Relaxed structures: Fm-3m LiF(100) on P-4m2 AlInAs2(112) [zincblende (110)]

6 cells of LiF(100) on 1 of AlInAs2(112), with [011] along [1-10]; the film is strained by +4.4% and −1.2% in the plane and −0.9% along its normal. The learned potential PET-MAD placed the film on the substrate, for up to three pairs of terminations. DFT then relaxed up to 6 Å on each side of the interface, with the rest of the substrate held and the rest of the film rigid, and the same atoms of each slab alone.

The interface (11 Al, 22 As, 54 F, 11 In and 54 Li atoms), relaxed in r2SCAN+rVV10:
152
Lattice="5.8546 0 0 0 8.3105 0 0 0 53.76" pbc="T T F"
As 4.309 1.824 7.013
As 4.106 6.201 7.187
In 5.434 4.046 7.774
Al 5.421 8.14 7.819
In 2.947 1.926 9.29
Al 2.928 6.101 9.344
As 1.459 8.08 9.337
As 1.482 4.103 9.53
As 4.375 6.022 11.378
As 4.35 2.053 11.546
Al 5.842 4.028 11.508
In 5.83 8.201 11.514
As 1.464 3.958 13.472
Al 2.927 1.97 13.562
In 2.927 6.125 13.562
As 1.464 8.292 13.651
As 4.391 1.895 15.55
In 0 4.063 15.639
Al 0 8.218 15.639
As 4.391 6.23 15.728
As 1.464 8.144 17.628
In 2.927 2.001 17.717
Al 2.927 6.156 17.717
As 1.464 4.168 17.806
As 4.391 6.081 19.705
Al 0 4.093 19.794
In 0 8.249 19.794
As 4.391 2.106 19.883
As 1.464 4.019 21.783
Al 2.927 2.031 21.872
In 2.927 6.187 21.872
As 1.464 0.043 21.961
As 4.368 1.946 23.877
Al 5.849 8.276 23.924
In 0.002 4.096 23.961
As 4.401 6.275 24.036
As 1.512 8.189 25.889
Al 2.941 6.167 26.032
In 2.942 2.087 26.087
As 1.449 4.226 26.152
In 5.469 8.226 27.635
Al 5.707 4.193 28.036
As 4.135 6.077 28.155
As 4.359 2.156 28.28
F 0.608 4.311 29.67
Li 1.521 2.918 30.831
Li 1.542 5.812 30.767
Li 4.172 5.925 30.846
Li 4.173 2.816 30.904
F 5.811 7.112 30.947
Li 4.305 0.242 30.952
F 5.822 1.649 31.037
F 2.989 4.362 30.992
F 2.819 7.198 31.041
Li 1.38 0.228 31.078
F 2.805 1.558 31.094
Li 5.796 1.62 32.942
F 1.379 3.038 32.927
F 4.372 3.014 32.936
Li 2.884 4.375 32.897
F 1.375 5.715 32.891
F 4.377 5.737 32.91
Li 5.792 7.121 32.904
F 1.382 0.208 33.004
F 4.337 0.212 32.962
Li 2.853 1.594 32.979
Li 2.856 7.15 32.95
Li 5.801 4.374 33.098
Li 1.388 0.211 34.929
Li 4.346 0.213 34.914
F 2.87 1.611 34.924
F 5.798 1.613 34.932
Li 1.416 2.987 34.928
Li 4.327 2.983 34.93
F 2.876 4.377 34.913
Li 1.416 5.762 34.923
Li 4.328 5.767 34.925
F 2.871 7.131 34.916
F 5.798 7.128 34.927
F 5.801 4.376 34.956
F 1.41 0.218 36.898
F 4.337 0.218 36.898
Li 2.873 1.603 36.898
Li 5.801 1.603 36.898
F 1.41 2.988 36.898
F 4.337 2.988 36.898
Li 2.873 4.373 36.898
Li 5.801 4.373 36.898
F 1.41 5.758 36.898
F 4.337 5.758 36.898
Li 2.873 7.143 36.898
Li 5.801 7.143 36.898
Li 1.41 0.218 38.864
Li 4.337 0.218 38.864
F 2.873 1.603 38.864
F 5.801 1.603 38.864
Li 1.41 2.988 38.864
Li 4.337 2.988 38.864
F 2.873 4.373 38.864
F 5.801 4.373 38.864
Li 1.41 5.758 38.864
Li 4.337 5.758 38.864
F 2.873 7.143 38.864
F 5.801 7.143 38.864
F 1.41 0.218 40.83
F 4.337 0.218 40.83
Li 2.873 1.603 40.83
Li 5.801 1.603 40.83
F 1.41 2.988 40.83
F 4.337 2.988 40.83
Li 2.873 4.373 40.83
Li 5.801 4.373 40.83
F 1.41 5.758 40.83
F 4.337 5.758 40.83
Li 2.873 7.143 40.83
Li 5.801 7.143 40.83
Li 1.41 0.218 42.796
Li 4.337 0.218 42.796
F 2.873 1.603 42.796
F 5.801 1.603 42.796
Li 1.41 2.988 42.796
Li 4.337 2.988 42.796
F 2.873 4.373 42.796
F 5.801 4.373 42.796
Li 1.41 5.758 42.796
Li 4.337 5.758 42.796
F 2.873 7.143 42.796
F 5.801 7.143 42.796
F 1.411 0.217 44.766
F 4.339 0.217 44.766
Li 2.878 1.605 44.777
Li 5.805 1.605 44.777
F 1.411 2.987 44.766
F 4.339 2.987 44.766
Li 2.878 4.375 44.777
Li 5.805 4.375 44.777
F 1.411 5.757 44.766
F 4.339 5.757 44.766
Li 2.878 7.145 44.777
Li 5.805 7.145 44.777
Li 1.41 0.215 46.695
Li 4.338 0.215 46.695
Li 1.41 2.986 46.695
Li 4.338 2.986 46.695
Li 1.41 5.756 46.695
Li 4.338 5.756 46.695
F 2.878 1.603 46.775
F 5.805 1.603 46.775
F 2.878 4.373 46.775
F 5.805 4.373 46.775
F 2.878 7.143 46.775
F 5.805 7.143 46.775

The strained slab of Fm-3m LiF(100) alone (54 F and 54 Li atoms), relaxed in r2SCAN+rVV10:
108
Lattice="5.8546 0 0 0 8.3105 0 0 0 30.24" pbc="T T F"
F 2.886 1.602 7.224
F 5.814 1.601 7.224
F 2.887 4.371 7.225
F 5.815 4.371 7.225
F 2.887 7.142 7.224
F 5.814 7.142 7.224
Li 1.419 0.215 7.283
Li 4.348 0.214 7.283
Li 1.421 2.984 7.284
Li 4.347 2.985 7.285
Li 1.42 5.754 7.284
Li 4.346 5.755 7.285
F 1.423 0.216 9.218
F 4.35 0.216 9.218
Li 2.883 1.6 9.207
Li 5.811 1.601 9.206
F 1.423 2.986 9.218
F 4.35 2.987 9.218
Li 2.884 4.371 9.206
Li 5.811 4.371 9.205
F 1.423 5.757 9.218
F 4.35 5.757 9.218
Li 2.883 7.142 9.206
Li 5.811 7.141 9.206
Li 1.418 0.216 11.187
Li 4.347 0.216 11.187
F 2.886 1.602 11.186
F 5.813 1.602 11.186
Li 1.419 2.987 11.186
Li 4.347 2.987 11.187
F 2.886 4.372 11.186
F 5.813 4.372 11.186
Li 1.42 5.757 11.186
Li 4.347 5.757 11.187
F 2.886 7.142 11.186
F 5.813 7.143 11.186
F 1.421 0.218 13.156
F 4.348 0.218 13.156
Li 2.884 1.603 13.156
Li 5.812 1.603 13.156
F 1.421 2.988 13.156
F 4.348 2.988 13.156
Li 2.884 4.373 13.156
Li 5.812 4.373 13.156
F 1.421 5.758 13.156
F 4.348 5.758 13.156
Li 2.884 7.143 13.156
Li 5.812 7.143 13.156
Li 1.421 0.218 15.122
Li 4.348 0.218 15.122
F 2.884 1.603 15.122
F 5.812 1.603 15.122
Li 1.421 2.988 15.122
Li 4.348 2.988 15.122
F 2.884 4.373 15.122
F 5.812 4.373 15.122
Li 1.421 5.758 15.122
Li 4.348 5.758 15.122
F 2.884 7.143 15.122
F 5.812 7.143 15.122
F 1.421 0.218 17.089
F 4.348 0.218 17.089
Li 2.884 1.603 17.089
Li 5.812 1.603 17.089
F 1.421 2.988 17.089
F 4.348 2.988 17.089
Li 2.884 4.373 17.089
Li 5.812 4.373 17.089
F 1.421 5.758 17.089
F 4.348 5.758 17.089
Li 2.884 7.143 17.089
Li 5.812 7.143 17.089
Li 1.421 0.218 19.055
Li 4.348 0.218 19.055
F 2.884 1.603 19.055
F 5.812 1.603 19.055
Li 1.421 2.988 19.055
Li 4.348 2.988 19.055
F 2.884 4.373 19.055
F 5.812 4.373 19.055
Li 1.421 5.758 19.055
Li 4.348 5.758 19.055
F 2.884 7.143 19.055
F 5.812 7.143 19.055
F 1.423 0.217 21.025
F 4.35 0.217 21.025
Li 2.889 1.605 21.036
Li 5.816 1.605 21.036
F 1.423 2.987 21.025
F 4.35 2.987 21.025
Li 2.889 4.375 21.036
Li 5.816 4.375 21.036
F 1.423 5.757 21.025
F 4.35 5.757 21.025
Li 2.889 7.146 21.036
Li 5.816 7.146 21.036
Li 1.421 0.216 22.954
Li 4.349 0.216 22.954
F 2.889 1.603 23.034
F 5.816 1.603 23.034
Li 1.421 2.986 22.954
Li 4.349 2.986 22.954
F 2.889 4.373 23.034
F 5.816 4.373 23.034
Li 1.421 5.756 22.954
Li 4.349 5.756 22.954
F 2.889 7.143 23.034
F 5.816 7.143 23.034
